Relaxed surfaces of CdSnAsP (I212121)

Miller indices refer to the conventional cell with roughly a = 6.0 Å, b = 6.1 Å, c = 11.8 Å. A slab's termination, or an adsorbate's site, needn't be the most stable one. Unless it was free, the lattice is the bulk crystal's, which may come from another functional.

A (001) slab (12 As, 12 Cd, 12 P and 12 Sn atoms), relaxed in r2SCAN:
48
Lattice="6.0623 0 0 0 11.9958 0 0 0 32.1227" pbc="T T F"
As 0.608 2.161 7.116
As 2.461 3.81 7.105
Sn 4.558 2.982 8.614
Cd 1.192 0.4 8.948
Cd 1.824 5.544 8.945
Sn 3.848 9.652 8.863
P 3.176 7.465 10.007
P 5.973 10.481 10.102
P 3.227 1.419 10.169
P 5.907 4.51 10.183
Cd 1.537 8.951 11.428
Cd 1.566 2.988 11.455
Sn 4.577 6.061 11.629
Sn 4.627 11.979 11.683
As 0.087 1.52 13.125
As 3.056 4.508 13.08
As 0.046 7.555 13.114
As 3.048 10.448 13.088
Sn 1.55 6.003 14.592
Sn 1.576 11.985 14.617
Cd 4.583 3.008 14.658
Cd 4.573 9.02 14.71
P 0.113 4.494 16.047
P 3.029 1.499 16.061
P 2.993 7.497 16.061
P 0.113 10.5 16.076
Cd 4.573 5.974 17.413
Sn 1.576 3.009 17.506
Sn 1.55 8.992 17.53
Cd 4.583 11.986 17.465
As 0.087 1.479 18.998
As 3.048 4.546 19.034
As 0.046 7.44 19.008
As 3.056 10.487 19.043
Sn 4.627 3.016 20.439
Sn 4.577 8.934 20.494
Cd 1.566 0.011 20.667
Cd 1.537 6.043 20.695
P 5.907 10.485 21.939
P 3.227 1.58 21.954
P 5.973 4.514 22.02
P 3.176 7.529 22.116
Cd 1.192 2.599 23.175
Cd 1.824 9.451 23.177
Sn 3.848 5.343 23.26
Sn 4.558 0.017 23.508
As 0.608 0.838 25.007
As 2.461 11.185 25.017

A (001) slab (12 As, 12 Cd, 12 P and 12 Sn atoms), relaxed in r2SCAN with the first 28 atoms held:
48
Lattice="6.0623 0 0 0 11.9958 0 0 0 32.0338" pbc="T T F"
As 0 1.506 11.519
As 3.031 4.492 11.519
As 0 7.504 11.519
As 3.031 10.489 11.519
Sn 1.516 0 13.015
Sn 1.516 5.998 13.015
Cd 4.547 2.999 13.104
Cd 4.547 8.997 13.104
P 2.956 1.499 14.476
P 0.076 4.498 14.476
P 2.956 7.497 14.476
P 0.076 10.496 14.476
Cd 4.547 0 15.847
Cd 4.547 5.998 15.847
Sn 1.516 2.999 15.936
Sn 1.516 8.997 15.936
As 0 1.493 17.433
As 3.031 4.505 17.433
As 0 7.49 17.433
As 3.031 10.503 17.433
Sn 4.547 2.999 18.93
Sn 4.547 8.997 18.93
Cd 1.516 0 19.018
Cd 1.516 5.998 19.018
P 3.107 1.499 20.39
P 5.987 4.498 20.39
P 3.107 7.497 20.39
P 5.987 10.496 20.39
Cd 1.513 0.002 8.108
Cd 1.514 6.001 8.106
P 3.282 1.645 8.515
P 5.809 4.358 8.512
P 3.282 7.642 8.514
P 5.808 10.355 8.515
Cd 1.513 3.002 9.853
Cd 1.514 8.998 9.853
Sn 4.545 0.002 9.963
Sn 4.546 5.999 9.962
Cd 1.723 3.276 21.701
Sn 4.72 6.132 21.874
Cd 1.623 9.123 21.887
Sn 4.418 11.905 21.879
Sn 0.681 0.96 23.11
As 3.623 4.254 23.387
As 0.361 7.298 23.424
As 2.536 11.08 23.557
As 5.663 3.241 24.263
Sn 1.349 5.338 24.841

A (110) slab (6 As, 6 Cd, 6 P and 6 Sn atoms), relaxed in r2SCAN with the first 8 atoms held:
24
Lattice="7.2911 0 0 -2.3037 6.9176 0 0 0 25.0974" pbc="T T F"
Cd 0.751 3.387 11.507
P 3.142 4.358 11.454
Sn 3.173 6.898 11.507
P 0.585 0.812 11.56
As 4.252 0.841 13.644
Cd 4.21 3.494 13.639
As -0.551 4.292 13.634
Sn -0.516 6.9 13.639
P 0.829 0.842 6.919
P 3.227 4.175 7.207
Cd 3.619 6.712 7.615
Sn 0.982 3.14 7.686
Cd 1.688 0.172 9.287
As 4.262 0.861 9.371
Sn 4.329 3.473 9.367
As -0.518 4.414 9.358
P 0.591 0.871 15.687
Sn 0.677 3.412 15.794
P 3.057 4.328 15.816
Cd 5.429 0.025 15.951
Sn 4.537 3.086 17.407
Cd -0.174 6.724 17.411
As -0.458 4.139 18.039
As 4.371 0.763 18.334

A (013) slab (16 As, 16 Cd, 16 P and 16 Sn atoms), relaxed in r2SCAN:
64
Lattice="5.9979 0 0 0 21.6952 0 0 0 27.6011" pbc="T T F"
As 3.567 20.931 7.705
P 1.671 5.142 7.804
Sn 0.715 7.506 8.13
P 4.459 16.44 8.08
As 4.721 11.912 8.392
Sn 3.074 18.494 8.495
Cd 0.639 3.012 8.63
Cd 3.378 14.148 8.773
As 1.762 0.505 8.876
P 4.459 7.584 9.3
Cd 3.273 9.973 9.376
Cd 5.687 20.65 9.495
Sn 3.159 5.446 9.805
P 1.175 18.6 10.062
Sn 5.854 16.466 10.209
As 4.571 3.259 10.344
As 1.385 14.379 10.501
Sn 5.844 12.253 10.7
Sn 2.968 1.27 11.101
P 1.414 10.259 11.148
Cd 0.02 8.08 11.366
P 4.459 21.047 11.695
As 1.549 5.913 11.855
Cd 2.888 19.02 12.011
As 4.376 16.853 12.333
Cd 5.985 3.86 12.513
Cd 2.828 14.715 12.722
P 4.41 12.654 12.804
P 1.477 1.827 13.077
Sn 2.894 10.66 13.181
As 4.431 8.535 13.454
Sn 5.987 21.533 13.641
Sn 2.988 6.418 13.96
As 1.432 19.417 14.148
Sn 5.893 17.291 14.421
P 4.476 4.429 14.525
P 1.411 15.297 14.797
Cd 5.827 13.236 14.879
Cd 2.986 2.396 15.088
As 1.377 11.098 15.268
Cd 5.887 8.931 15.59
As 4.548 0.343 15.746
P 1.461 6.904 15.906
Cd 3.019 19.871 16.235
Sn 5.967 4.987 16.5
P 4.413 17.692 16.453
Sn 2.845 15.698 16.901
As 4.384 13.573 17.1
As 1.572 2.997 17.257
Sn 2.855 11.485 17.392
P 4.174 9.351 17.539
Sn 0.16 0.81 17.796
Cd 2.688 7.301 18.106
Cd 0.274 17.978 18.225
P 1.46 20.367 18.301
As 4.761 5.751 18.725
Cd 0.379 13.804 18.828
Cd 3.638 3.244 18.971
Sn 0.075 9.457 19.106
As 1.722 16.039 19.209
P 1.46 11.511 19.521
Sn 3.714 20.446 19.471
P 4.67 1.114 19.798
As 0.568 7.021 19.896

A (011) slab (12 As, 12 Cd, 12 P and 12 Sn atoms), relaxed in r2SCAN with the first 22 atoms held:
48
Lattice="7.2911 0 0 2.357 10.934 0 0 0 30.5651" pbc="T T F"
Cd 1.769 4.089 11.959
Cd 6.593 9.556 11.959
As 4.299 3.593 12.585
As 9.124 9.06 12.585
Cd 0.778 0.351 13.211
Cd 5.602 5.818 13.211
P 7.993 5.252 14.001
P 5.526 10.719 14.001
Sn 4.335 1.956 14.616
Sn 1.868 7.423 14.616
As 6.799 1.415 15.283
As 4.332 6.882 15.283
Sn 8.023 3.621 15.949
Sn 5.556 9.088 15.949
P 3.132 3.059 16.564
P 7.956 8.526 16.564
Cd 4.29 5.226 17.354
Cd 9.114 10.693 17.354
As 6.82 4.73 17.98
As 4.353 10.197 17.98
Cd 3.298 1.488 18.606
Cd 8.122 6.955 18.606
As 7.701 2.77 7.368
Cd 2.589 4.13 8.193
P 5.963 4.02 8.444
P 3.098 9.473 8.496
Cd 7.888 9.667 8.649
Sn 6.803 6.627 8.942
Sn 1.39 0.924 9.165
As 3.981 0.439 9.842
As 1.872 5.868 9.986
Sn 5.504 2.538 10.522
Sn 3.232 8.011 10.589
P 5.586 7.329 11.148
P 0.524 1.926 11.284
P 5.636 0.786 19.303
P 3.267 6.375 19.442
Sn 6.751 2.937 19.868
Sn 4.36 8.579 20.075
As 1.937 2.738 20.548
As 6.922 8.155 20.814
Sn 8.32 10.532 21.504
Sn 2.824 5.01 21.615
P 5.243 3.658 21.864
Cd 6.727 5.808 22.037
P 3.356 9.668 22.149
Cd 2.548 0.799 22.191
As 5.003 1.613 23.124

A (010) slab (8 As, 8 Cd, 8 P and 8 Sn atoms), relaxed in r2SCAN:
32
Lattice="5.9979 0 0 0 11.8285 0 0 0 26.5047" pbc="T T F"
As 0.996 7.924 7.122
P 5.286 6.307 7.357
Sn 0.522 4.394 8.704
Sn 3.098 7.208 8.738
Cd 0.459 9.83 8.864
Cd 2.409 2.204 9.118
As 4.62 3.159 10.137
P 1.421 0.036 10.175
As 4.383 8.972 10.202
P 1.688 5.891 10.38
Cd 0.014 7.376 11.613
Sn 5.891 1.488 11.685
Sn 2.935 10.476 11.737
Cd 3.155 4.51 11.897
P 4.39 0.111 13.161
As 1.492 2.948 13.246
P 4.607 6.025 13.343
As 1.507 8.862 13.259
Cd 5.842 10.424 14.608
Sn 0.064 4.562 14.767
Sn 3.106 7.402 14.82
Cd 2.985 1.462 14.892
P 1.311 11.805 16.125
As 4.614 3.058 16.303
P 1.578 5.95 16.329
As 4.377 9.074 16.367
Cd 0.59 8.118 17.387
Cd 2.54 3.916 17.64
Sn 5.899 1.294 17.766
Sn 2.477 10.309 17.801
P 3.711 0.393 19.147
As 2.003 2.01 19.382

A (211) slab (8 As, 8 Cd, 8 P and 8 Sn atoms), relaxed in r2SCAN with the first 12 atoms held:
32
Lattice="7.2911 0 0 -0.2166 11.2524 0 0 0 24.5471" pbc="T T F"
P 4.185 5.178 10.505
Cd 1.795 6.097 10.824
As 3.013 1.214 11.134
Cd 0.482 1.955 11.432
P 1.629 8.5 11.75
Sn 6.52 9.249 12.115
As 0.525 4.412 12.432
Sn 5.352 5.204 12.762
P 6.706 0.327 13.126
Cd 4.315 1.246 13.445
As 5.316 7.616 13.755
Cd 2.786 8.357 14.053
As 2.725 1.923 7.302
P 1.968 10.921 7.69
As 0.92 6.068 8.149
Sn 0.792 3.558 8.151
Cd 6.902 10.882 8.591
P 6.458 2.019 9.159
Cd 5.914 6.534 9.234
Sn 4.107 2.818 9.489
As 5.319 9.144 9.734
Sn 2.819 10.134 10.048
P 4.026 3.676 14.271
Sn 1.658 4.542 14.843
As 2.881 10.853 15.102
Sn 0.583 0.278 15.423
Cd 7.089 7.909 15.825
Cd 5.788 3.337 15.914
P 1.988 6.745 15.924
As 0.818 2.692 16.604
P 6.478 10.036 17.072
Sn 3.954 9.72 17.237

A (100) slab (8 As, 8 Cd, 8 P and 8 Sn atoms), relaxed in r2SCAN:
32
Lattice="6.0623 0 0 0 11.8285 0 0 0 26.3895" pbc="T T F"
As 2.155 3.426 7.218
P 0.459 5.04 7.247
Sn 1.053 1.379 8.733
Sn 4.458 4.264 8.726
Cd 1.235 6.802 8.882
Cd 5.05 11.192 9.082
As 0.059 8.905 10.028
P 2.874 0.168 10.145
P 3.233 5.972 10.189
As 5.906 2.929 10.441
Cd 1.521 4.597 11.602
Sn 1.588 10.392 11.628
Sn 4.629 7.445 11.675
Cd 4.404 1.351 11.868
As 3.126 8.954 13.148
As 2.937 3.039 13.241
P 5.988 5.899 13.197
P 0.074 11.813 13.193
Cd 1.659 7.265 14.522
Sn 1.434 1.531 14.715
Sn 4.475 4.478 14.762
Cd 4.542 10.512 14.787
As 0.157 8.843 15.948
P 2.829 0.058 16.201
P 3.189 6.082 16.244
As 6.003 2.99 16.362
Cd 1.013 5.278 17.308
Cd 4.827 0.887 17.507
Sn 5.009 7.294 17.657
Sn 1.604 10.178 17.663
P 5.603 10.954 19.142
As 3.907 9.34 19.171

A (102) slab (10 As, 10 Cd, 10 P and 10 Sn atoms), relaxed in r2SCAN:
40
Lattice="6.0623 0 0 0 16.8467 0 0 0 22.9549" pbc="T T F"
As 0.101 3.301 6.847
P 0.182 15.704 7.032
P 5.935 7.309 7.129
As 0.076 11.464 7.129
Cd 5.041 1.019 7.556
Cd 4.822 13.743 7.702
Sn 4.808 5.169 7.804
Sn 4.817 9.383 7.877
As 2.906 1.043 9.186
Sn 1.379 15.743 9.198
Cd 1.243 3.14 9.313
Cd 1.397 7.181 9.278
P 2.875 13.664 9.342
Sn 1.43 11.602 9.379
P 2.951 5.15 9.476
As 2.857 9.396 9.497
Cd 4.506 13.607 11.336
Sn 4.376 1.015 11.354
As 6.002 15.794 11.434
P 5.859 3.085 11.477
As 6.002 7.222 11.52
P 6.039 11.508 11.477
Sn 4.376 5.154 11.601
Cd 4.506 9.409 11.619
P 2.951 1.019 13.479
As 2.857 13.62 13.458
Cd 1.243 3.029 13.642
P 2.875 9.353 13.613
Sn 1.43 11.414 13.575
Cd 1.397 15.835 13.677
As 2.906 5.127 13.769
Sn 1.379 7.274 13.757
Sn 4.817 13.633 15.078
Sn 4.808 1.001 15.151
Cd 4.822 9.274 15.253
Cd 5.041 5.151 15.399
As 0.076 11.552 15.826
P 5.935 15.707 15.826
P 0.182 7.312 15.922
As 0.101 2.869 16.108

A (103) slab (16 As, 16 Cd, 16 P and 16 Sn atoms), relaxed in r2SCAN:
64
Lattice="6.0623 0 0 0 21.5333 0 0 0 27.5588" pbc="T T F"
P 2.207 0.573 7.729
As 0.185 16.202 7.749
As 3.04 5.073 7.949
Sn 5.234 13.715 8.081
Sn 1.708 2.901 8.489
P 3.275 9.316 8.52
P 0.672 20.728 8.502
Cd 1.806 7.268 8.887
Cd 4.453 17.537 8.876
Cd 4.522 0.453 9.065
As 2.931 13.728 9.326
Cd 1.911 11.196 9.431
As 5.733 2.709 10.002
Sn 1.459 15.816 10.022
Sn 4.433 4.942 10.175
P 5.921 6.951 10.506
P 2.806 17.892 10.647
Sn 4.443 9.014 10.701
Sn 1.458 20.112 10.852
As 5.984 11.12 11.156
As 3.151 0.457 11.42
Cd 4.437 13.26 11.534
Cd 1.455 2.446 12.02
P 6.037 15.268 12.004
P 2.999 4.51 12.246
Cd 1.403 6.521 12.539
Cd 4.546 17.308 12.511
As 2.977 8.636 12.865
As 6.054 19.442 12.94
Sn 1.427 10.693 13.276
P 2.91 12.773 13.552
Sn 4.51 21.467 13.552
P 5.941 1.986 14.007
Sn 1.479 14.824 14.007
Sn 4.458 4.065 14.283
As 3.022 16.849 14.619
As 6.008 6.122 14.694
Cd 4.434 8.237 15.019
Cd 1.515 18.984 15.048
P 6.03 10.248 15.313
Cd 4.486 12.313 15.539
P 3.006 21.023 15.555
Cd 1.406 1.499 16.025
As 0.12 14.301 16.139
As 2.953 3.639 16.402
Sn 4.489 16.18 16.707
Sn 1.412 5.744 16.858
P 5.837 18.4 16.912
P 2.89 7.807 17.053
Sn 1.402 9.817 17.383
Sn 4.49 20.476 17.537
As 2.701 12.049 17.557
Cd 4.942 3.563 18.127
As 5.962 1.03 18.233
Cd 1.491 14.305 18.493
Cd 4.837 7.491 18.672
Cd 1.422 18.755 18.682
P 0.243 5.443 19.039
Sn 4.74 11.857 19.07
P 3.703 15.563 19.056
Sn 2.203 1.043 19.478
As 0.009 9.685 19.61
P 5.238 14.185 19.83
As 3.216 20.089 19.81

A (101) slab (12 As, 12 Cd, 12 P and 12 Sn atoms), relaxed in r2SCAN with the first 24 atoms held:
48
Lattice="7.2911 0 0 -2.2504 11.0272 0 0 0 31.1454" pbc="T T F"
As 3.066 5.264 11.925
As -1.705 10.778 11.925
Cd 6.567 1.998 12.539
Cd 1.796 7.511 12.539
P 4.176 1.341 13.257
P -0.595 6.854 13.257
Cd 3.108 3.579 13.974
Cd -1.663 9.092 13.974
As 0.578 3.069 14.588
As 3.098 8.582 14.588
Sn -0.626 5.285 15.254
Sn 1.895 10.799 15.254
P 4.265 4.799 15.931
P -0.505 10.313 15.931
Sn 0.542 1.419 16.608
Sn 3.063 6.932 16.608
As 5.37 0.878 17.275
As 0.599 6.392 17.275
Cd 4.1 3.125 17.889
Cd -0.671 8.639 17.889
P 1.709 2.469 18.606
P 4.229 7.982 18.606
Cd 0.641 4.706 19.323
Cd 3.161 10.22 19.323
P 6.439 0.012 7.719
Cd 1.355 0.927 8.076
Cd 5.756 2.103 9.008
As 5.354 7.257 9.024
As 3.111 2.244 9.298
Cd 0.53 7.837 9.326
Sn 1.791 4.645 9.681
Sn 4.451 9.637 9.815
P -0.47 3.732 10.626
P 2.04 9.288 10.637
Sn 2.985 0.401 11.248
Sn 5.486 5.807 11.25
As 0.638 9.681 19.785
As 5.328 4.264 20.01
Sn 1.778 0.831 20.54
Sn 4.008 6.496 20.713
P 6.695 0.387 21.254
Sn 5.044 2.201 21.518
P 1.675 5.934 21.456
Sn 0.458 8.163 21.871
As 5.373 7.383 22.79
Cd 3.834 9.473 22.816
As 3.085 1.05 22.943
P 1.444 9.932 23.552

A (011) slab (12 As, 12 Cd, 12 P and 12 Sn atoms), relaxed in r2SCAN with the first 24 atoms held:
48
Lattice="7.2911 0 0 2.357 10.934 0 0 0 31.1907" pbc="T T F"
P 0.612 1.921 11.795
P 5.436 7.388 11.795
Cd 1.769 4.089 12.585
Cd 6.593 9.556 12.585
As 4.299 3.593 13.211
As 9.124 9.06 13.211
Cd 0.778 0.351 13.836
Cd 5.602 5.818 13.836
P 7.993 5.252 14.627
P 5.526 10.719 14.627
Sn 4.335 1.956 15.242
Sn 1.868 7.423 15.242
As 6.799 1.415 15.908
As 4.332 6.882 15.908
Sn 8.023 3.621 16.574
Sn 5.556 9.088 16.574
P 3.132 3.059 17.19
P 7.956 8.526 17.19
Cd 4.29 5.226 17.98
Cd 9.114 10.693 17.98
As 6.82 4.73 18.606
As 4.353 10.197 18.606
Cd 3.298 1.488 19.231
Cd 8.122 6.955 19.231
As 6.816 7.578 7.493
Cd 4.646 8.686 8.013
Cd 7.715 9.656 8.859
P 5.648 3.905 9.08
Cd 3.191 4.258 9.218
P 2.956 9.858 9.311
Sn 1.802 1.306 9.615
Sn 6.488 6.238 9.742
As 4.142 0.337 10.533
As 1.685 5.847 10.551
Sn 5.544 2.457 11.184
Sn 3.068 8.035 11.174
P 3.209 6.36 19.868
P 5.768 0.981 20.058
Sn 4.284 8.483 20.555
Sn 7.087 3.143 20.728
As 6.701 7.976 21.321
As 2.217 2.55 21.538
Sn 8.322 9.911 21.507
Sn 3.443 4.894 21.9
P 5.769 4.096 22.68
P 3.004 8.9 22.777
Cd 7.42 5.983 22.94
As 2.539 6.767 23.667
